Relaxed structures from a DFT study of TaCl5 adsorbed on TiN(111), with a full layer of O in the places of the next N, and H on one O in three

They can include metastable forms and reference structures, such as a clean host or a free molecule. Learned potentials proposed many of the starting structures, and made any amorphous part.

A slab (Cl5H4N36O24TaTi48), relaxed in r2SCAN+rVV10 with the first 48 atoms held:
118
Lattice="10.3475 0 0 -5.1737 8.9612 0 0 0 31" pbc="T T F"
O 1.725 0 5
O 6.898 0 5
O -0.862 1.494 5
O 4.311 1.494 5
O 1.725 2.987 5
O 6.898 2.987 5
O -0.862 4.481 5
O 4.311 4.481 5
O -3.449 5.974 5
O 1.725 5.974 5
O -0.862 7.468 5
O 4.311 7.468 5
Ti 3.449 0 5.95
Ti 8.623 0 5.95
Ti 0.862 1.494 5.95
Ti 6.036 1.494 5.95
Ti -1.725 2.987 5.95
Ti 3.449 2.987 5.95
Ti 0.862 4.481 5.95
Ti 6.036 4.481 5.95
Ti -1.725 5.974 5.95
Ti 3.449 5.974 5.95
Ti -4.311 7.468 5.95
Ti 0.862 7.468 5.95
N 0 0 7.17
N 5.174 0 7.17
N 2.587 1.494 7.17
N 7.761 1.494 7.17
N 0 2.987 7.17
N 5.174 2.987 7.17
N -2.587 4.481 7.17
N 2.587 4.481 7.17
N 0 5.974 7.17
N 5.174 5.974 7.17
N -2.587 7.468 7.17
N 2.587 7.468 7.17
Ti 1.725 0 8.389
Ti 6.898 0 8.389
Ti -0.862 1.494 8.389
Ti 4.311 1.494 8.389
Ti 1.725 2.987 8.389
Ti 6.898 2.987 8.389
Ti -0.862 4.481 8.389
Ti 4.311 4.481 8.389
Ti -3.449 5.974 8.389
Ti 1.725 5.974 8.389
Ti -0.862 7.468 8.389
Ti 4.311 7.468 8.389
N 0.87 1.49 9.617
N 6.029 1.499 9.619
N -1.717 2.987 9.621
N 3.457 2.984 9.619
N 0.868 4.459 9.601
N 6.045 4.497 9.599
N -1.723 5.981 9.613
N 3.445 5.981 9.621
N -4.306 7.472 9.613
N 0.856 7.473 9.617
N -1.726 8.958 9.608
N 3.428 8.956 9.601
Ti 10.295 -0.001 10.794
Ti 7.748 1.482 10.842
Ti 5.204 3.039 10.821
Ti -2.578 4.496 10.834
Ti 2.583 4.464 10.842
Ti 0.025 5.929 10.794
Ti 5.183 5.989 10.834
Ti 5.125 0.021 10.874
Ti 2.629 1.462 10.874
Ti 0.03 2.963 10.857
Ti -2.566 7.505 10.897
Ti 2.551 7.482 10.857
N 4.339 1.542 12.027
N -0.841 7.418 12.01
N -3.503 8.955 12.01
N -0.858 1.503 12.069
N 1.717 2.987 12.068
N 6.883 2.994 12.069
N -0.851 4.48 12.071
N 4.325 4.471 12.069
N -3.44 5.99 12.056
N 1.731 5.983 12.069
N 4.305 7.477 12.071
N 1.728 8.954 12.068
Ti 0.917 1.409 13.187
Ti 6.024 1.432 13.208
Ti 3.402 2.946 13.208
Ti 0.761 7.473 13.187
Ti 8.691 0.08 13.291
Ti 8.539 2.998 13.259
Ti 0.897 4.58 13.291
Ti 6.091 4.575 13.274
Ti 3.5 5.907 13.259
Ti -1.714 6.013 13.258
Ti -4.283 7.496 13.258
O 7.754 1.488 14.241
O -2.576 4.485 14.246
O 2.586 4.473 14.241
O 5.172 5.986 14.246
O -0.009 5.984 14.261
O -5.16 8.959 14.261
O 2.578 1.467 14.361
O 0.01 2.982 14.366
O 5.185 3.007 14.362
O -2.575 7.489 14.356
O 2.578 7.473 14.366
O -0.018 8.94 14.362
Ti 3.461 0.019 15.013
H 0.034 2.943 15.33
H 5.192 3.021 15.33
H 2.533 7.474 15.33
H 4.247 1.394 16.167
Cl -2.091 8.307 17.28
Cl 6.261 0.296 17.632
Cl 2.267 2.561 17.626
Cl 5.42 3.467 17.863
Ta 4.293 1.48 17.969
Cl 3.929 0.846 20.141

A slab (Cl5H4N36O24TaTi48), relaxed in r2SCAN+rVV10 with the first 48 atoms held:
118
Lattice="10.3475 0 0 -5.1737 8.9612 0 0 0 31" pbc="T T F"
O 1.725 0 5
O 6.898 0 5
O -0.862 1.494 5
O 4.311 1.494 5
O 1.725 2.987 5
O 6.898 2.987 5
O -0.862 4.481 5
O 4.311 4.481 5
O -3.449 5.974 5
O 1.725 5.974 5
O -0.862 7.468 5
O 4.311 7.468 5
Ti 3.449 0 5.95
Ti 8.623 0 5.95
Ti 0.862 1.494 5.95
Ti 6.036 1.494 5.95
Ti -1.725 2.987 5.95
Ti 3.449 2.987 5.95
Ti 0.862 4.481 5.95
Ti 6.036 4.481 5.95
Ti -1.725 5.974 5.95
Ti 3.449 5.974 5.95
Ti -4.311 7.468 5.95
Ti 0.862 7.468 5.95
N 0 0 7.17
N 5.174 0 7.17
N 2.587 1.494 7.17
N 7.761 1.494 7.17
N 0 2.987 7.17
N 5.174 2.987 7.17
N -2.587 4.481 7.17
N 2.587 4.481 7.17
N 0 5.974 7.17
N 5.174 5.974 7.17
N -2.587 7.468 7.17
N 2.587 7.468 7.17
Ti 1.725 0 8.389
Ti 6.898 0 8.389
Ti -0.862 1.494 8.389
Ti 4.311 1.494 8.389
Ti 1.725 2.987 8.389
Ti 6.898 2.987 8.389
Ti -0.862 4.481 8.389
Ti 4.311 4.481 8.389
Ti -3.449 5.974 8.389
Ti 1.725 5.974 8.389
Ti -0.862 7.468 8.389
Ti 4.311 7.468 8.389
N 0.859 1.498 9.616
N 6.034 1.498 9.614
N -1.721 2.989 9.617
N 3.454 2.988 9.616
N 0.86 4.476 9.613
N 6.035 4.477 9.613
N -1.728 5.977 9.616
N 3.449 5.978 9.615
N -4.307 7.469 9.615
N 0.866 7.467 9.616
N -1.728 8.957 9.613
N 3.447 8.959 9.613
Ti 5.173 0.002 10.832
Ti 2.585 1.494 10.835
Ti 7.76 1.495 10.839
Ti 2.583 4.48 10.833
Ti 7.76 4.48 10.841
Ti -0.005 5.971 10.838
Ti 5.176 5.973 10.838
Ti 2.59 7.47 10.849
Ti 5.173 8.958 10.835
Ti -0.002 2.99 10.858
Ti 5.177 2.991 10.857
Ti -2.585 7.468 10.857
N -0.857 1.501 12.068
N 4.315 1.5 12.066
N 1.712 2.988 12.069
N 6.887 2.989 12.07
N -0.858 4.47 12.072
N 4.316 4.47 12.066
N -3.444 5.981 12.07
N 1.73 5.981 12.064
N -0.876 7.469 12.067
N 4.297 7.469 12.068
N -3.443 8.952 12.069
N 1.731 8.95 12.065
Ti 3.493 5.907 13.25
Ti 0.783 7.47 13.245
Ti 5.961 7.469 13.25
Ti 3.49 0.069 13.266
Ti 8.663 0.073 13.26
Ti 0.9 1.429 13.256
Ti 6.073 1.43 13.252
Ti 3.374 2.988 13.254
Ti 8.547 2.994 13.254
Ti 0.904 4.548 13.261
Ti 6.076 4.545 13.261
Ti -1.692 5.908 13.255
O 0.006 5.974 14.243
O 2.585 1.49 14.261
O 7.753 1.486 14.255
O 2.586 4.48 14.261
O 7.753 4.48 14.337
O 5.169 5.97 14.256
O 0 8.957 14.26
O 5.17 8.958 14.265
O 0.003 2.988 14.374
O 5.169 2.981 14.355
O -2.583 7.47 14.37
O 2.585 7.465 14.38
H -0.071 2.969 15.342
H 5.213 3.014 15.331
H -2.646 7.416 15.338
H 2.58 7.459 15.344
Cl 8.75 2.513 17.065
Cl -0.643 5.62 17.14
Cl 6.579 6.498 17.089
Cl 5.652 3.419 17.35
Ta 7.724 4.532 17.573
Cl -2.565 4.551 19.808

A slab (H4N36O24Ti48), relaxed in r2SCAN+rVV10 with the first 48 atoms held:
112
Lattice="10.3475 0 0 -5.1737 8.9612 0 0 0 27" pbc="T T F"
O 1.725 0 5
O 6.898 0 5
O -0.862 1.494 5
O 4.311 1.494 5
O 1.725 2.987 5
O 6.898 2.987 5
O -0.862 4.481 5
O 4.311 4.481 5
O -3.449 5.974 5
O 1.725 5.974 5
O -0.862 7.468 5
O 4.311 7.468 5
Ti 3.449 0 5.95
Ti 8.623 0 5.95
Ti 0.862 1.494 5.95
Ti 6.036 1.494 5.95
Ti -1.725 2.987 5.95
Ti 3.449 2.987 5.95
Ti 0.862 4.481 5.95
Ti 6.036 4.481 5.95
Ti -1.725 5.974 5.95
Ti 3.449 5.974 5.95
Ti -4.311 7.468 5.95
Ti 0.862 7.468 5.95
N 0 0 7.17
N 5.174 0 7.17
N 2.587 1.494 7.17
N 7.761 1.494 7.17
N 0 2.987 7.17
N 5.174 2.987 7.17
N -2.587 4.481 7.17
N 2.587 4.481 7.17
N 0 5.974 7.17
N 5.174 5.974 7.17
N -2.587 7.468 7.17
N 2.587 7.468 7.17
Ti 1.725 0 8.389
Ti 6.898 0 8.389
Ti -0.862 1.494 8.389
Ti 4.311 1.494 8.389
Ti 1.725 2.987 8.389
Ti 6.898 2.987 8.389
Ti -0.862 4.481 8.389
Ti 4.311 4.481 8.389
Ti -3.449 5.974 8.389
Ti 1.725 5.974 8.389
Ti -0.862 7.468 8.389
Ti 4.311 7.468 8.389
N 0.871 1.49 9.617
N 6.028 1.498 9.619
N -1.717 2.987 9.619
N 3.457 2.983 9.619
N 0.868 4.46 9.601
N 6.044 4.495 9.597
N -1.724 5.982 9.613
N 3.445 5.981 9.619
N -4.305 7.472 9.613
N 0.855 7.473 9.617
N -1.727 8.957 9.61
N 3.429 8.956 9.601
Ti 7.748 1.483 10.839
Ti 5.203 3.037 10.821
Ti -2.579 4.493 10.832
Ti 2.584 4.465 10.839
Ti 0.024 5.931 10.797
Ti 5.181 5.987 10.832
Ti 5.125 8.96 10.797
Ti 5.126 0.02 10.877
Ti 2.628 1.462 10.877
Ti 0.028 2.964 10.856
Ti -2.566 7.503 10.901
Ti 2.553 7.481 10.856
N 4.338 1.539 12.034
N -0.846 7.426 12.023
N -3.493 8.954 12.023
N -0.855 1.502 12.066
N 1.716 2.988 12.068
N 6.881 2.992 12.065
N -0.852 4.48 12.067
N 4.324 4.469 12.065
N -3.443 5.986 12.055
N 1.728 5.985 12.066
N 4.305 7.477 12.067
N 1.73 8.955 12.068
Ti 0.922 1.408 13.194
Ti 6.03 1.432 13.208
Ti 3.398 2.951 13.208
Ti 8.54 2.997 13.248
Ti 3.499 5.908 13.248
Ti 0.758 7.477 13.194
Ti 8.692 0.082 13.284
Ti 0.898 4.581 13.284
Ti 6.088 4.571 13.269
Ti -1.712 5.998 13.255
Ti -4.297 7.49 13.255
O 7.759 1.491 14.241
O -2.581 4.474 14.245
O 2.585 4.478 14.241
O 5.166 5.976 14.245
O -0.009 5.982 14.263
O -5.163 8.957 14.263
O 2.571 1.516 14.388
O 0.003 2.985 14.36
O 5.178 2.995 14.379
O -2.611 7.427 14.396
O 2.584 7.469 14.36
O 0.027 8.959 14.388
Ti -1.732 8.948 14.877
H 0 2.952 15.323
H 5.197 3.027 15.342
H 2.557 7.45 15.323
H 3.474 0.042 16.582

A slab (Cl5H4N36O24TaTi48), relaxed in rev-vdW-DF2 with the first 48 atoms held:
118
Lattice="10.362 0 0 -5.181 8.9737 0 0 0 31.0434" pbc="T T F"
O 1.727 0 5.007
O 6.908 0 5.007
O -0.863 1.496 5.007
O 4.317 1.496 5.007
O 1.727 2.991 5.007
O 6.908 2.991 5.007
O -0.863 4.487 5.007
O 4.317 4.487 5.007
O -3.454 5.982 5.007
O 1.727 5.982 5.007
O -0.863 7.479 5.007
O 4.317 7.479 5.007
Ti 3.454 0 5.958
Ti 8.635 0 5.958
Ti 0.863 1.496 5.958
Ti 6.045 1.496 5.958
Ti -1.727 2.991 5.958
Ti 3.454 2.991 5.958
Ti 0.863 4.487 5.958
Ti 6.045 4.487 5.958
Ti -1.727 5.982 5.958
Ti 3.454 5.982 5.958
Ti -4.317 7.479 5.958
Ti 0.863 7.479 5.958
N 0 0 7.18
N 5.181 0 7.18
N 2.591 1.496 7.18
N 7.772 1.496 7.18
N 0 2.991 7.18
N 5.181 2.991 7.18
N -2.591 4.487 7.18
N 2.591 4.487 7.18
N 0 5.982 7.18
N 5.181 5.982 7.18
N -2.591 7.479 7.18
N 2.591 7.479 7.18
Ti 1.727 0 8.401
Ti 6.908 0 8.401
Ti -0.863 1.496 8.401
Ti 4.317 1.496 8.401
Ti 1.727 2.991 8.401
Ti 6.908 2.991 8.401
Ti -0.863 4.487 8.401
Ti 4.317 4.487 8.401
Ti -3.454 5.982 8.401
Ti 1.727 5.982 8.401
Ti -0.863 7.479 8.401
Ti 4.317 7.479 8.401
N 0.871 1.493 9.63
N 6.038 1.501 9.632
N -1.72 2.992 9.633
N 3.461 2.988 9.632
N 0.87 4.466 9.614
N 6.053 4.503 9.612
N -1.726 5.99 9.626
N 3.451 5.989 9.634
N -4.312 7.483 9.626
N 0.858 7.483 9.63
N -1.729 8.971 9.622
N 3.433 8.969 9.614
Ti 10.312 -0.001 10.81
Ti 5.209 3.041 10.835
Ti -2.583 4.5 10.849
Ti 0.024 5.939 10.81
Ti 5.189 5.996 10.85
Ti 5.136 0.02 10.885
Ti 2.63 1.467 10.886
Ti 7.761 1.486 10.857
Ti 0.027 2.971 10.871
Ti 2.587 4.473 10.857
Ti -2.57 7.513 10.908
Ti 2.56 7.491 10.87
N 4.343 1.539 12.044
N -0.845 7.433 12.028
N -3.502 8.968 12.028
N -0.858 1.505 12.084
N 1.719 2.99 12.083
N 6.893 2.997 12.083
N -0.853 4.487 12.086
N 4.33 4.476 12.083
N -3.445 5.998 12.07
N 1.733 5.992 12.083
N 4.313 7.487 12.086
N 1.73 8.967 12.083
Ti 0.916 1.41 13.206
Ti 6.034 1.438 13.223
Ti 3.41 2.953 13.225
Ti 0.764 7.48 13.205
Ti 8.699 0.078 13.305
Ti 8.552 3.001 13.277
Ti 0.9 4.581 13.305
Ti 6.098 4.58 13.291
Ti 3.504 5.916 13.278
Ti -1.714 6.017 13.274
Ti -4.293 7.507 13.274
O 7.764 1.49 14.269
O -2.582 4.491 14.273
O 2.59 4.478 14.269
O -0.008 5.993 14.286
O 5.181 5.992 14.273
O -5.168 8.972 14.286
O 2.582 1.472 14.388
O 0.009 2.986 14.393
O 5.192 3.01 14.387
O -2.578 7.498 14.379
O 2.581 7.484 14.393
O -0.018 8.953 14.383
Ti 3.465 0.018 15.046
H 0.031 2.953 15.368
H 5.195 3.017 15.366
H 2.536 7.488 15.367
H 4.271 1.385 16.211
Cl -2.109 8.324 17.32
Cl 6.287 0.228 17.662
Cl 2.332 2.593 17.712
Cl 5.52 3.428 17.917
Ta 4.341 1.46 18.026
Cl 3.976 0.793 20.197

A slab (Cl5H4N36O24TaTi48), relaxed in vdW-DF2 with the first 48 atoms held:
118
Lattice="10.6041 0 0 -5.3021 9.1834 0 0 0 31.7688" pbc="T T F"
O 1.768 0 5.124
O 7.069 0 5.124
O -0.883 1.531 5.124
O 4.418 1.531 5.124
O 1.768 3.061 5.124
O 7.069 3.061 5.124
O -0.883 4.592 5.124
O 4.418 4.592 5.124
O -3.535 6.122 5.124
O 1.768 6.122 5.124
O -0.883 7.653 5.124
O 4.418 7.653 5.124
Ti 3.534 0 6.098
Ti 8.837 0 6.098
Ti 0.883 1.531 6.098
Ti 6.186 1.531 6.098
Ti -1.768 3.061 6.098
Ti 3.534 3.061 6.098
Ti 0.883 4.592 6.098
Ti 6.186 4.592 6.098
Ti -1.768 6.122 6.098
Ti 3.534 6.122 6.098
Ti -4.418 7.653 6.098
Ti 0.883 7.653 6.098
N 0 0 7.348
N 5.302 0 7.348
N 2.651 1.531 7.348
N 7.953 1.531 7.348
N 0 3.061 7.348
N 5.302 3.061 7.348
N -2.651 4.592 7.348
N 2.651 4.592 7.348
N 0 6.122 7.348
N 5.302 6.122 7.348
N -2.651 7.653 7.348
N 2.651 7.653 7.348
Ti 1.768 0 8.597
Ti 7.069 0 8.597
Ti -0.883 1.531 8.597
Ti 4.418 1.531 8.597
Ti 1.768 3.061 8.597
Ti 7.069 3.061 8.597
Ti -0.883 4.592 8.597
Ti 4.418 4.592 8.597
Ti -3.535 6.122 8.597
Ti 1.768 6.122 8.597
Ti -0.883 7.653 8.597
Ti 4.418 7.653 8.597
N 0.89 4.568 9.838
N 6.196 4.61 9.835
N -1.765 6.129 9.848
N -4.413 7.658 9.848
N -1.77 9.179 9.843
N 3.511 9.177 9.838
N 0.89 1.527 9.853
N 6.179 1.537 9.855
N -1.76 3.061 9.86
N 3.543 3.058 9.856
N 3.53 6.129 9.86
N 0.877 7.656 9.853
Ti 5.241 0.026 11.143
Ti 2.703 1.491 11.144
Ti 7.933 1.517 11.103
Ti 0.038 3.028 11.13
Ti 5.34 3.127 11.092
Ti -2.635 4.611 11.096
Ti 2.649 4.567 11.104
Ti 0.024 6.067 11.054
Ti 5.311 6.146 11.097
Ti 2.603 7.669 11.129
Ti 5.242 9.177 11.054
Ti -2.625 7.698 11.18
N 4.454 1.593 12.311
N -0.855 7.593 12.294
N -3.601 9.179 12.295
N -0.879 1.538 12.368
N 1.762 3.058 12.364
N 7.058 3.07 12.365
N -0.869 4.589 12.366
N 4.432 4.586 12.366
N -3.525 6.139 12.351
N 1.771 6.13 12.368
N 4.409 7.664 12.366
N 1.767 9.177 12.363
Ti 0.959 1.438 13.511
Ti 6.166 1.453 13.533
Ti 3.477 3.005 13.535
Ti 0.766 7.672 13.509
Ti 8.927 0.092 13.638
Ti 8.74 3.076 13.589
Ti 0.918 4.716 13.637
Ti 6.248 4.699 13.608
Ti 3.596 6.046 13.59
Ti -1.762 6.173 13.592
Ti -4.377 7.683 13.592
O 7.946 1.523 14.571
O -2.639 4.601 14.582
O 2.647 4.582 14.571
O -0.011 6.135 14.599
O 5.304 6.138 14.582
O -5.285 9.181 14.6
O 2.654 1.486 14.711
O 0.013 3.059 14.706
O 5.316 3.085 14.698
O -2.626 7.697 14.7
O 2.642 7.663 14.706
O -0.042 9.162 14.705
Ti 3.546 0.019 15.418
H 0.033 3.019 15.678
H 5.328 3.097 15.672
H 2.594 7.663 15.678
H 4.371 1.418 16.619
Cl -2.14 8.522 17.726
Cl 6.458 0.285 18.076
Cl 2.413 2.677 18.14
Ta 4.475 1.541 18.439
Cl 5.66 3.545 18.365
Cl 4.11 0.861 20.646
